Relaxed surfaces of TiNbN2 (C2/m)

Miller indices refer to the conventional cell with roughly a = 10.3 Å, b = 3.0 Å, c = 5.3 Å, beta = 99.8°. A slab's termination, or an adsorbate's site, needn't be the most stable one. Unless it was free, the lattice is the bulk crystal's, which may come from another functional.

A (101) slab (20 N, 10 Nb and 10 Ti atoms), relaxed in r2SCAN:
40
Lattice="3.0467 0 0 0 12.2537 0 0 0 23.6995" pbc="T T F"
N 0 9.066 7.296
N 0 2.919 7.37
N 0 5.902 7.525
N 0 12.015 7.497
Ti 1.523 10.501 7.638
Nb 1.523 1.343 7.692
Ti 1.523 4.388 7.654
Nb 1.523 7.535 7.674
N 1.523 4.411 9.593
Nb 0 8.903 9.586
Nb 0 2.804 9.668
Ti 0 5.877 9.712
N 1.523 10.523 9.665
Ti 0 12.03 9.66
N 1.523 1.213 9.785
N 1.523 7.32 9.768
Ti 1.523 1.256 11.85
Nb 1.523 4.314 11.764
Ti 1.523 7.383 11.85
N 0 8.863 11.837
N 0 12.039 11.805
N 0 2.727 11.895
N 0 5.902 11.863
Nb 1.523 10.452 11.936
N 1.523 1.299 13.915
N 1.523 7.446 13.932
Ti 0 2.736 14.04
N 1.523 4.242 14.034
Ti 0 8.889 13.988
Nb 0 11.962 14.032
Nb 0 5.863 14.114
N 1.523 10.355 14.107
Nb 1.523 1.169 16.008
Nb 1.523 7.231 16.025
Ti 1.523 10.378 16.046
Ti 1.523 4.265 16.062
N 0 2.751 16.203
N 0 8.864 16.174
N 0 11.847 16.33
N 0 5.7 16.403

A (31-1) slab (20 N, 10 Nb and 10 Ti atoms), relaxed in r2SCAN:
40
Lattice="6.0727 0 0 -3.0002 6.1829 0 0 0 23.5538" pbc="T T F"
N 0.008 3.217 7.261
N 3.026 3.164 7.326
N 3.05 6.175 7.412
N 3.022 0.006 7.477
Nb 1.455 1.598 7.618
Nb 4.579 1.632 7.619
Ti -1.49 4.668 7.586
Ti 1.542 4.661 7.595
Nb -0.076 3.049 9.546
Ti 6.058 0.001 9.61
Nb 3.123 3.096 9.61
N 1.515 4.646 9.582
N -1.486 4.737 9.575
Ti 0.012 6.182 9.622
N 4.529 1.413 9.706
N 1.528 1.514 9.685
N -0.008 0.085 11.735
Ti 1.508 1.51 11.777
Ti 4.544 1.51 11.777
N 3.024 2.935 11.818
N 0.001 3.047 11.777
Nb -1.621 4.584 11.767
Nb 1.636 4.619 11.787
N 0.015 6.157 11.777
N 4.559 1.608 13.847
N 1.488 1.507 13.868
Ti 0.003 3.022 13.932
Ti 3.03 3.02 13.944
Nb 2.965 6.107 13.944
N 1.501 4.467 13.978
N -1.5 4.557 13.972
Nb 0.091 6.154 14.008
Nb 1.561 1.422 15.936
Nb 4.509 1.388 15.935
Ti -1.526 4.542 15.959
Ti 1.505 4.535 15.968
N -0.007 3.014 16.077
N 3.038 3.029 16.141
N 3.062 6.039 16.228
N 0.008 5.986 16.292
